Relaxed structures: F-43m ZnS(110) on C2/m Al2O3(100)

4 cells of ZnS(110) on 5 of Al2O3(100), with [001] along [001]; the film is strained by +4.5% and −4.5% in the plane and −0.5% along its normal. The learned potential PET-MAD placed the film on the substrate, for up to three pairs of terminations. DFT then relaxed up to 6 Å on each side of the interface, with the rest of the substrate held and the rest of the film rigid, and the same atoms of each slab alone.

The interface (80 Al, 120 O, 40 S and 40 Zn atoms), relaxed in r2SCAN+rVV10:
280
Lattice="0 5.6097 0 -14.5143 0 0 0 0 53.76" pbc="T T F"
O -13.062 1.139 6.622
O -10.16 1.139 6.622
O -7.257 1.139 6.622
O -4.354 1.139 6.622
O -1.451 1.139 6.622
O -13.063 4.311 6.647
O -10.161 4.311 6.647
O -7.258 4.311 6.647
O -4.355 4.311 6.647
O -1.452 4.311 6.647
Al -11.611 5.534 6.881
Al -8.708 5.534 6.881
Al -5.805 5.534 6.881
Al -2.903 5.534 6.881
Al 0 5.534 6.881
Al -13.062 2.719 7.46
Al -10.159 2.719 7.46
Al -7.256 2.719 7.46
Al -4.354 2.719 7.46
Al -1.451 2.719 7.46
O -11.611 2.703 8.476
O -8.708 2.703 8.476
O -5.805 2.703 8.476
O -2.902 2.703 8.476
O 0.001 2.703 8.476
O -11.611 5.559 8.7
O -8.708 5.559 8.7
O -5.805 5.559 8.7
O -2.902 5.559 8.7
O 0.001 5.559 8.7
Al -13.062 5.522 9.666
Al -10.159 5.522 9.666
Al -7.257 5.522 9.666
Al -4.354 5.522 9.666
Al -1.451 5.522 9.666
Al -11.611 2.798 10.357
Al -8.708 2.798 10.357
Al -5.805 2.798 10.357
Al -2.902 2.798 10.357
Al 0.001 2.798 10.357
O -13.062 3.965 10.45
O -10.159 3.965 10.45
O -7.256 3.965 10.45
O -4.354 3.965 10.45
O -1.451 3.965 10.45
O -13.062 1.454 10.555
O -10.159 1.454 10.555
O -7.256 1.454 10.555
O -4.353 1.454 10.555
O -1.451 1.454 10.555
O -11.611 2.636 12.303
O -8.709 2.636 12.303
O -5.806 2.636 12.303
O -2.903 2.636 12.303
O 0 2.636 12.303
O -11.611 0.106 12.431
O -8.709 0.106 12.431
O -5.806 0.106 12.431
O -2.903 0.106 12.431
O 0 0.106 12.431
Al -13.063 1.284 12.473
Al -10.16 1.284 12.473
Al -7.257 1.284 12.473
Al -4.354 1.284 12.473
Al -1.451 1.284 12.473
Al -11.611 4.162 13.241
Al -8.709 4.162 13.241
Al -5.806 4.162 13.241
Al -2.903 4.162 13.241
Al 0 4.162 13.241
O -13.063 4.113 14.223
O -10.16 4.113 14.223
O -7.257 4.113 14.223
O -4.354 4.113 14.223
O -1.451 4.113 14.223
O -13.063 1.406 14.332
O -10.16 1.406 14.332
O -7.257 1.406 14.332
O -4.354 1.406 14.332
O -1.451 1.406 14.332
Al -11.611 1.357 15.314
Al -8.709 1.357 15.314
Al -5.806 1.357 15.314
Al -2.903 1.357 15.314
Al 0 1.357 15.314
Al -13.063 4.235 16.082
Al -10.16 4.235 16.082
Al -7.257 4.235 16.082
Al -4.354 4.235 16.082
Al -1.451 4.235 16.082
O -11.611 5.413 16.124
O -8.709 5.413 16.124
O -5.806 5.413 16.124
O -2.903 5.413 16.124
O 0 5.413 16.124
O -11.611 2.883 16.252
O -8.709 2.883 16.252
O -5.806 2.883 16.252
O -2.903 2.883 16.252
O 0 2.883 16.252
O -13.063 4.061 18.005
O -10.16 4.061 18.005
O -7.257 4.061 18.005
O -4.354 4.061 18.005
O -1.451 4.061 18.005
O -13.063 1.531 18.133
O -10.16 1.531 18.133
O -7.257 1.531 18.133
O -4.354 1.531 18.133
O -1.451 1.531 18.133
Al -11.611 2.709 18.175
Al -8.709 2.709 18.175
Al -5.806 2.709 18.175
Al -2.903 2.709 18.175
Al 0 2.709 18.175
Al -13.063 5.587 18.943
Al -10.16 5.587 18.943
Al -7.257 5.587 18.943
Al -4.354 5.587 18.943
Al -1.451 5.587 18.943
O -11.611 5.538 19.925
O -8.709 5.538 19.925
O -5.806 5.538 19.925
O -2.903 5.538 19.925
O 0 5.538 19.925
O -11.611 2.831 20.034
O -8.709 2.831 20.034
O -5.806 2.831 20.034
O -2.903 2.831 20.034
O 0 2.831 20.034
Al -13.063 2.782 21.015
Al -10.16 2.782 21.015
Al -7.257 2.782 21.015
Al -4.354 2.782 21.015
Al -1.451 2.782 21.015
Al -11.611 0.05 21.783
Al -8.709 0.05 21.783
Al -5.806 0.05 21.783
Al -2.903 0.05 21.783
Al 0 0.05 21.783
O -13.063 1.228 21.825
O -10.16 1.228 21.825
O -7.257 1.228 21.825
O -4.354 1.228 21.825
O -1.451 1.228 21.825
O -13.063 4.308 21.953
O -10.16 4.308 21.953
O -7.257 4.308 21.953
O -4.354 4.308 21.953
O -1.451 4.308 21.953
O -11.582 5.479 23.702
O -5.824 5.498 23.75
O -2.931 5.479 23.701
O 0.001 5.466 23.675
O -11.583 2.959 23.799
O -2.93 2.959 23.799
O 0.001 2.959 23.753
O -8.69 5.498 23.751
O -8.69 2.959 23.868
O -5.824 2.959 23.867
Al -13.055 4.12 23.855
Al -10.147 4.134 23.899
Al -7.257 4.143 23.928
Al -4.366 4.134 23.898
Al -1.458 4.12 23.854
Al -14.513 1.405 24.534
Al -11.576 1.409 24.603
Al -2.936 1.409 24.601
Al -8.69 1.416 24.705
Al -5.824 1.416 24.704
O -13.063 1.368 25.498
O -1.449 1.368 25.496
O -10.16 1.397 25.648
O -4.352 1.397 25.645
O -7.256 1.425 25.738
O -13.061 4.212 25.69
O -1.452 4.211 25.689
O -10.151 4.221 25.78
O -4.362 4.221 25.777
O -7.256 4.227 25.851
Al -11.642 4.19 26.722
Al -2.871 4.19 26.719
Al 0 4.186 26.673
Al -8.733 4.241 26.823
Al -5.779 4.24 26.822
Al -13.105 1.362 27.307
Al -1.409 1.361 27.304
O 0 0.137 27.492
Al -10.261 1.364 27.509
Al -4.251 1.364 27.504
O -0.001 2.613 27.474
O -11.691 0.137 27.556
O -2.823 0.136 27.553
Al -7.254 1.351 27.625
O -11.703 2.629 27.563
O -2.811 2.629 27.559
O -8.763 0.195 27.665
O -5.747 0.195 27.664
O -8.788 2.737 27.824
O -5.72 2.736 27.822
S -7.249 1.443 30.102
S -10.798 1.495 30.112
S -3.696 1.496 30.113
Zn -8.996 2.853 30.061
Zn -5.5 2.851 30.063
S -14.502 1.501 30.184
Zn -12.64 2.683 30.529
Zn -1.851 2.681 30.531
S -9.03 4.292 31.885
S -5.461 4.293 31.885
Zn -14.502 0.146 32.008
Zn -7.246 0.132 31.973
Zn -10.78 0.154 31.957
Zn -3.71 0.155 31.956
S -12.651 4.379 32.013
S -1.839 4.38 32.013
S -10.858 1.517 33.849
S -7.244 1.511 33.84
S -3.63 1.517 33.849
Zn -9.051 2.965 33.817
Zn -5.437 2.966 33.817
S -14.501 1.536 33.881
Zn -12.673 2.954 33.871
Zn -1.815 2.954 33.871
Zn -14.501 0.154 35.726
Zn -10.872 0.154 35.726
Zn -7.244 0.154 35.726
Zn -3.615 0.154 35.726
S -12.687 4.323 35.727
S -9.058 4.323 35.727
S -5.429 4.323 35.727
S -1.801 4.323 35.727
S -14.501 1.518 37.616
S -10.872 1.518 37.616
S -7.244 1.518 37.616
S -3.615 1.518 37.616
Zn -12.687 2.959 37.616
Zn -9.058 2.959 37.616
Zn -5.43 2.959 37.616
Zn -1.801 2.959 37.616
Zn -14.501 0.154 39.505
Zn -10.872 0.154 39.505
Zn -7.244 0.154 39.505
Zn -3.615 0.154 39.505
S -12.687 4.323 39.505
S -9.058 4.323 39.505
S -5.429 4.323 39.505
S -1.801 4.323 39.505
S -14.501 1.518 41.394
S -10.872 1.518 41.394
S -7.244 1.518 41.394
S -3.615 1.518 41.394
Zn -12.687 2.959 41.394
Zn -9.058 2.959 41.394
Zn -5.43 2.959 41.394
Zn -1.801 2.959 41.394
Zn -14.501 0.144 43.245
Zn -10.872 0.144 43.245
Zn -7.243 0.144 43.245
Zn -3.615 0.144 43.245
S -12.686 4.308 43.295
S -9.057 4.308 43.295
S -5.428 4.308 43.295
S -1.8 4.308 43.295
S -14.5 1.524 45.133
S -10.871 1.524 45.133
S -7.243 1.524 45.133
S -3.614 1.524 45.133
Zn -12.685 2.969 45.248
Zn -9.056 2.969 45.248
Zn -5.428 2.969 45.248
Zn -1.799 2.969 45.248
Zn -14.503 5.384 46.561
Zn -10.874 5.384 46.561
Zn -7.246 5.384 46.561
Zn -3.617 5.384 46.561
S -12.688 4.243 47.161
S -9.059 4.243 47.161
S -5.431 4.243 47.161
S -1.802 4.243 47.161

The strained slab of F-43m ZnS(110) alone (40 S and 40 Zn atoms), relaxed in r2SCAN+rVV10:
80
Lattice="0 5.6097 0 -14.5143 0 0 0 0 30.24" pbc="T T F"
S -14.502 1.44 6.519
S -10.875 1.44 6.519
S -7.245 1.44 6.519
S -3.617 1.44 6.519
Zn -12.689 2.58 7.116
Zn -9.061 2.579 7.117
Zn -5.432 2.579 7.117
Zn -1.803 2.579 7.117
Zn -14.497 0.164 8.432
Zn -10.869 0.164 8.432
Zn -7.24 0.164 8.432
Zn -3.612 0.164 8.432
S -12.685 4.331 8.548
S -9.056 4.331 8.549
S -5.428 4.331 8.548
S -1.799 4.331 8.549
S -14.498 1.504 10.387
S -10.87 1.504 10.387
S -7.241 1.504 10.387
S -3.613 1.504 10.387
Zn -12.683 2.947 10.433
Zn -9.055 2.947 10.433
Zn -5.426 2.947 10.433
Zn -1.797 2.947 10.433
Zn -14.498 0.159 12.286
Zn -10.869 0.159 12.286
Zn -7.241 0.159 12.286
Zn -3.612 0.159 12.286
S -12.684 4.328 12.286
S -9.055 4.328 12.286
S -5.426 4.328 12.286
S -1.798 4.328 12.286
S -14.498 1.523 14.175
S -10.869 1.523 14.175
S -7.241 1.523 14.175
S -3.612 1.523 14.175
Zn -12.684 2.963 14.175
Zn -9.055 2.963 14.175
Zn -5.426 2.963 14.175
Zn -1.798 2.963 14.175
Zn -14.498 0.159 16.065
Zn -10.869 0.159 16.065
Zn -7.241 0.159 16.065
Zn -3.612 0.159 16.065
S -12.684 4.328 16.065
S -9.055 4.328 16.065
S -5.426 4.328 16.065
S -1.798 4.328 16.065
S -14.498 1.523 17.954
S -10.869 1.523 17.954
S -7.241 1.523 17.954
S -3.612 1.523 17.954
Zn -12.684 2.963 17.954
Zn -9.055 2.963 17.954
Zn -5.426 2.963 17.954
Zn -1.798 2.963 17.954
Zn -14.497 0.148 19.805
Zn -10.869 0.148 19.805
Zn -7.24 0.148 19.805
Zn -3.612 0.148 19.805
S -12.682 4.312 19.855
S -9.054 4.312 19.855
S -5.425 4.312 19.855
S -1.797 4.312 19.855
S -14.497 1.529 21.692
S -10.868 1.529 21.692
S -7.24 1.529 21.692
S -3.611 1.529 21.692
Zn -12.682 2.973 21.808
Zn -9.053 2.973 21.808
Zn -5.425 2.973 21.808
Zn -1.796 2.973 21.808
Zn -14.5 5.388 23.121
Zn -10.871 5.388 23.121
Zn -7.243 5.388 23.121
Zn -3.614 5.388 23.121
S -12.685 4.248 23.721
S -9.056 4.248 23.721
S -5.428 4.248 23.721
S -1.799 4.248 23.721
